Relaxed structures: I41/a CaMoO4(001) on Fd-3m Gd2Ti2O7(100)

2 cells of CaMoO4(001) on 1 of Gd2Ti2O7(100), with [1-10] along [011]; the film is strained by −2.8% and −2.8% in the plane and +2.3% along its normal. The learned potential PET-MAD placed the film on the substrate, for up to three pairs of terminations. DFT then relaxed up to 6 Å on each side of the interface, with the rest of the substrate held and the rest of the film rigid, and the same atoms of each slab alone.

The interface (14 Ca, 16 Gd, 14 Mo, 112 O and 16 Ti atoms), relaxed in r2SCAN+rVV10:
172
Lattice="7.1646 0 0 0 7.1646 0 0 0 56" pbc="T T F"
O 5.03 2.014 6.914
O 5.033 5.145 6.91
Ti 4.949 3.58 7.819
Gd 5.477 7.16 7.829
O 3.422 3.583 8.946
O 3.854 -0.001 9.16
O 5.863 2.287 9.23
O 5.864 4.877 9.227
O 7.136 7.164 9.657
Gd 3.678 1.801 10.324
Gd 3.675 5.367 10.326
Ti 6.974 1.732 10.505
Ti 6.972 5.425 10.508
O 0.037 3.582 11.283
O 1.577 1.48 11.445
O 1.576 5.686 11.446
O 5.633 1.466 11.691
O 3.62 3.581 11.689
O 5.631 5.698 11.691
O 3.606 7.163 12.203
Ti 1.885 0 12.793
Gd 1.781 3.582 12.815
Gd 5.349 3.583 12.934
Ti 5.394 0 13.036
O 0 0 13.683
O 2.122 1.461 14.151
O 5.043 1.461 14.151
O 0 3.582 14.151
O 2.122 5.704 14.151
O 5.043 5.704 14.151
O 3.582 3.582 14.618
Gd 0 1.791 15.417
Ti 3.582 1.791 15.417
Gd 0 5.373 15.417
Ti 3.582 5.373 15.417
O 3.582 0 16.216
O 0 0 16.684
O 2.122 2.122 16.684
O 5.043 2.122 16.684
O 2.122 5.043 16.684
O 5.043 5.043 16.684
O 0 3.582 17.151
Gd 1.791 0 17.95
Gd 5.373 0 17.95
Ti 1.791 3.582 17.95
Ti 5.373 3.582 17.95
O 3.582 3.582 18.749
O 3.582 0 19.217
O 1.461 2.122 19.217
O 5.704 2.122 19.217
O 1.461 5.043 19.217
O 5.704 5.043 19.217
O 0 0 19.684
Ti 0 1.791 20.483
Gd 3.582 1.791 20.483
Ti 0 5.373 20.483
Gd 3.582 5.373 20.483
O 0 3.582 21.282
O 1.461 1.461 21.75
O 5.704 1.461 21.75
O 3.582 3.582 21.75
O 1.461 5.704 21.75
O 5.704 5.704 21.75
O 3.582 0 22.217
Ti 1.799 0 22.879
Gd 1.75 3.58 22.97
Gd 5.368 3.569 23.091
Ti 5.441 7.155 23.115
O 0.021 7.163 23.701
O 2.062 1.46 24.238
O 0.033 3.574 24.25
O 2.055 5.692 24.22
O 5.13 1.474 24.439
O 5.123 5.686 24.425
O 3.615 3.579 24.693
Ti 3.397 1.737 25.433
Ti 3.378 5.407 25.419
Gd 0.106 1.777 25.63
Gd 0.094 5.376 25.62
O 3.579 7.151 26.196
O 2.282 2.253 26.749
O 2.224 4.932 26.721
O 0.259 7.156 26.814
O 7.094 3.572 27.017
Gd 2.055 7.109 28.121
Ti 1.415 3.544 28.201
O 1.68 2.021 29.146
O 2.043 4.994 29.199
O 7.021 3.849 29.71
O 3.677 0.152 29.764
O 4.209 3.069 29.839
O 0.37 6.87 29.804
Mo 0.26 5.305 30.679
Mo 3.773 1.664 30.765
Ca 3.708 5.175 30.849
Ca 0.211 1.762 30.896
O 5.929 5.563 31.592
O 5.213 1.358 31.75
O 2.37 1.985 31.817
O 1.566 4.985 31.843
O 0.52 0.232 32.74
O 4.129 3.816 32.75
O 3.414 6.708 32.709
O 6.992 3.144 32.76
Ca 1.975 3.465 33.706
Mo 5.555 3.459 33.734
Mo 1.972 7.043 33.69
Ca 5.55 7.036 33.655
O 2.306 1.317 34.668
O 5.223 1.997 34.681
O 5.89 4.924 34.674
O 1.654 5.606 34.677
O 7.041 0.232 35.587
O 0.489 3.107 35.594
O 3.459 3.814 35.587
O 4.072 6.689 35.594
Mo 0.18 1.668 36.579
Ca 3.761 1.669 36.581
Mo 3.762 5.25 36.579
Ca 0.179 5.251 36.581
O 1.617 1.354 37.565
O 5.907 1.968 37.57
O 5.199 4.936 37.565
O 2.325 5.55 37.57
O 4.117 0.179 38.482
O 3.408 3.146 38.487
O 0.535 3.761 38.482
O 6.99 6.729 38.487
Mo 1.971 3.458 39.473
Ca 5.553 3.459 39.471
Ca 1.971 7.041 39.471
Mo 5.553 7.041 39.473
O 5.862 1.315 40.458
O 1.668 2.022 40.466
O 2.28 4.897 40.458
O 5.251 5.605 40.466
O 3.459 0.232 41.371
O 4.072 3.107 41.378
O 7.041 3.814 41.371
O 0.489 6.689 41.378
Ca 0.179 1.669 42.364
Mo 3.762 1.668 42.362
Mo 0.18 5.25 42.362
Ca 3.761 5.251 42.364
O 5.199 1.354 43.348
O 1.617 4.936 43.348
O 2.325 1.968 43.353
O 5.907 5.55 43.353
O 0.527 0.19 44.29
O 6.996 3.136 44.294
O 4.109 3.772 44.29
O 3.414 6.719 44.294
Ca 1.969 3.458 45.278
Mo 5.553 3.458 45.265
Mo 1.97 7.04 45.265
Ca 5.552 7.04 45.278
O 2.268 1.334 46.228
O 5.257 2.001 46.231
O 5.85 4.917 46.228
O 1.675 5.583 46.231
O 7.055 0.164 47.207
O 0.47 3.169 47.211
O 3.473 3.747 47.207
O 4.052 6.751 47.211
Mo 0.174 1.667 48.141
Ca 3.756 1.666 48.093
Ca 0.174 5.248 48.093
Mo 3.757 5.249 48.141
O 1.608 1.449 49.123
O 5.902 1.885 49.12
O 5.191 5.031 49.123
O 2.32 5.467 49.12

The strained slab of I41/a CaMoO4(001) alone (14 Ca, 14 Mo and 56 O atoms), relaxed in r2SCAN+rVV10:
84
Lattice="7.1646 0 0 0 7.1646 0 0 0 33.6" pbc="T T F"
O 3.51 0.244 7.174
O 3.943 3.094 7.173
O 7.092 3.827 7.174
O 0.361 6.677 7.173
Ca 0.146 1.67 8.188
Mo 3.728 1.669 8.166
Mo 0.145 5.253 8.166
Ca 3.729 5.251 8.188
O 5.238 1.382 9.092
O 2.219 1.957 9.094
O 1.656 4.964 9.092
O 5.801 5.539 9.094
O 0.477 0.166 10.044
O 6.98 3.172 10.045
O 4.06 3.749 10.044
O 3.398 6.754 10.044
Ca 1.938 3.463 11.005
Mo 5.52 3.463 11.011
Mo 1.938 7.045 11.011
Ca 5.52 7.045 11.005
O 2.253 1.323 11.987
O 5.21 2.022 11.991
O 5.836 4.905 11.987
O 1.627 5.604 11.991
O 7.008 0.235 12.915
O 0.457 3.11 12.923
O 3.426 3.817 12.915
O 4.039 6.692 12.923
Mo 0.147 1.671 13.907
Ca 3.728 1.672 13.909
Ca 0.146 5.254 13.909
Mo 3.729 5.253 13.907
O 1.584 1.357 14.893
O 5.874 1.971 14.898
O 5.166 4.94 14.893
O 2.292 5.554 14.898
O 4.084 0.182 15.81
O 3.375 3.15 15.815
O 0.502 3.765 15.81
O 6.957 6.732 15.815
Mo 1.938 3.462 16.802
Ca 5.521 3.462 16.799
Ca 1.938 7.044 16.799
Mo 5.52 7.044 16.802
O 5.83 1.319 17.787
O 1.636 2.026 17.794
O 2.247 4.901 17.787
O 5.218 5.608 17.794
O 3.426 0.235 18.699
O 4.039 3.11 18.706
O 7.008 3.817 18.699
O 0.457 6.692 18.706
Ca 0.146 1.672 19.693
Mo 3.729 1.671 19.691
Mo 0.147 5.253 19.691
Ca 3.728 5.254 19.693
O 5.166 1.357 20.676
O 2.292 1.971 20.682
O 1.584 4.94 20.676
O 5.874 5.554 20.682
O 0.494 0.193 21.619
O 6.963 3.139 21.622
O 4.076 3.776 21.619
O 3.381 6.722 21.622
Ca 1.937 3.461 22.606
Mo 5.52 3.461 22.593
Mo 1.937 7.043 22.593
Ca 5.519 7.044 22.606
O 2.235 1.338 23.557
O 5.224 2.004 23.559
O 5.817 4.92 23.557
O 1.642 5.586 23.559
O 7.022 0.168 24.535
O 0.437 3.172 24.539
O 3.44 3.75 24.535
O 4.019 6.754 24.539
Ca 3.723 1.669 25.421
Ca 0.141 5.251 25.421
Mo 0.142 1.67 25.469
Mo 3.724 5.252 25.469
O 5.869 1.888 26.448
O 2.287 5.47 26.448
O 1.575 1.452 26.452
O 5.158 5.035 26.452

The interface (14 Ca, 16 Gd, 14 Mo, 112 O and 16 Ti atoms), relaxed in r2SCAN+rVV10:
172
Lattice="7.1646 0 0 0 7.1646 0 0 0 56" pbc="T T F"
O 5.513 2.291 6.934
Gd 5.752 0.437 8.186
Ti 5.379 3.554 8.189
O 6.356 5.143 8.671
O 3.74 3.996 8.789
O 3.885 0.129 9.088
O 1.278 2.473 9.214
O 5.597 2.273 9.462
O 0.008 0.127 9.819
Gd 3.258 2.054 10.052
Ti 7.054 5.514 10.444
Gd 3.554 5.621 10.449
Ti 0.162 1.99 10.494
O 0 3.735 11.345
O 1.519 5.792 11.416
O 5.591 5.749 11.478
O 3.566 3.656 11.604
O 1.574 1.573 11.673
O 5.838 1.506 11.828
O 3.573 7.155 12.222
Ti 1.835 0.036 12.938
Ti 5.386 0.123 12.917
Gd 5.361 3.546 12.874
Gd 1.836 3.604 12.938
O 0 0 13.703
O 2.122 1.461 14.171
O 5.043 1.461 14.171
O 0 3.582 14.171
O 2.122 5.704 14.171
O 5.043 5.704 14.171
O 3.582 3.582 14.638
Gd 0 1.791 15.437
Ti 3.582 1.791 15.437
Gd 0 5.373 15.437
Ti 3.582 5.373 15.437
O 3.582 0 16.236
O 0 0 16.704
O 2.122 2.122 16.704
O 5.043 2.122 16.704
O 2.122 5.043 16.704
O 5.043 5.043 16.704
O 0 3.582 17.172
Gd 1.791 0 17.971
Gd 5.373 0 17.971
Ti 1.791 3.582 17.971
Ti 5.373 3.582 17.971
O 3.582 3.582 18.769
O 3.582 0 19.237
O 1.461 2.122 19.237
O 5.704 2.122 19.237
O 1.461 5.043 19.237
O 5.704 5.043 19.237
O 0 0 19.705
Ti 0 1.791 20.503
Gd 3.582 1.791 20.503
Ti 0 5.373 20.503
Gd 3.582 5.373 20.503
O 0 3.582 21.302
O 1.461 1.461 21.77
O 5.704 1.461 21.77
O 3.582 3.582 21.77
O 1.461 5.704 21.77
O 5.704 5.704 21.77
O 3.582 0 22.238
Gd 5.407 3.566 23.031
Ti 1.789 7.049 23.04
Ti 5.397 7.136 22.994
Gd 1.773 3.636 23.062
O 7.145 0.011 23.753
O 2.167 5.697 24.206
O 7.163 3.545 24.344
O 5.12 5.643 24.254
O 2.025 1.461 24.43
O 5.083 1.448 24.468
O 3.581 3.5 24.661
Gd 7.134 1.598 25.519
Ti 3.475 1.716 25.474
Ti 3.777 5.244 25.527
Gd 6.969 5.258 25.806
O 3.62 7.136 26.114
O 4.966 4.846 26.747
O 2.113 4.922 26.655
O 0.362 7.119 26.887
O 0.163 3.306 27.113
O 2.742 2.123 27.287
Ti 1.748 3.6 27.86
Gd 2.286 6.852 27.897
O 2.104 4.906 29.199
O 3.911 6.804 29.667
O 0.954 0.191 29.847
O 0.464 2.922 29.769
O 4.412 3.669 29.789
Mo 4.015 5.196 30.555
Ca 4.237 1.62 30.841
Ca 0.6 5.156 30.84
Mo 0.648 1.583 30.879
O 5.522 5.53 31.465
O 6.286 1.307 31.751
O 2.145 1.952 31.77
O 2.768 4.977 31.819
O 0.933 6.737 32.65
O 3.861 0.188 32.735
O 4.535 3.061 32.734
O 0.236 3.691 32.66
Ca 5.963 6.946 33.62
Mo 2.399 6.987 33.648
Ca 2.406 3.418 33.654
Mo 5.977 3.365 33.683
O 2.071 1.254 34.635
O 6.312 1.913 34.64
O 5.657 4.835 34.619
O 2.7 5.545 34.633
O 3.88 3.031 35.545
O 0.298 6.613 35.545
O 4.493 0.156 35.553
O 0.911 3.738 35.553
Ca 0.6 1.594 36.539
Mo 4.183 1.595 36.537
Mo 0.601 5.177 36.537
Ca 4.183 5.176 36.539
O 2.746 1.295 37.528
O 5.621 1.908 37.523
O 6.329 4.877 37.528
O 2.038 5.491 37.523
O 0.247 0.116 38.445
O 0.956 3.083 38.44
O 3.829 3.698 38.445
O 4.538 6.666 38.44
Mo 2.392 3.386 39.431
Ca 5.975 3.386 39.429
Ca 2.393 6.968 39.429
Mo 5.975 6.969 39.431
O 5.672 1.24 40.424
O 2.702 1.947 40.416
O 2.09 4.822 40.424
O 6.284 5.53 40.416
O 0.911 0.156 41.336
O 0.298 3.031 41.329
O 4.493 3.738 41.336
O 3.88 6.613 41.329
Mo 0.601 1.595 42.32
Ca 4.183 1.594 42.322
Ca 0.6 5.176 42.322
Mo 4.183 5.177 42.32
O 6.329 1.295 43.311
O 2.038 1.908 43.306
O 2.746 4.877 43.311
O 5.621 5.491 43.306
O 4.53 3.072 44.248
O 0.948 6.655 44.248
O 3.835 0.126 44.252
O 0.253 3.708 44.252
Ca 2.391 3.387 45.236
Mo 5.974 3.387 45.223
Mo 2.392 6.969 45.223
Ca 5.973 6.969 45.236
O 2.096 1.262 46.189
O 6.272 1.928 46.186
O 5.679 4.844 46.189
O 2.689 5.51 46.186
O 4.474 0.094 47.169
O 3.894 3.098 47.165
O 0.891 3.676 47.169
O 0.312 6.681 47.165
Ca 0.595 1.597 48.051
Mo 4.178 1.596 48.099
Mo 0.596 5.178 48.099
Ca 4.178 5.179 48.051
O 2.742 1.378 49.078
O 5.612 1.814 49.081
O 6.324 4.96 49.078
O 2.03 5.396 49.081
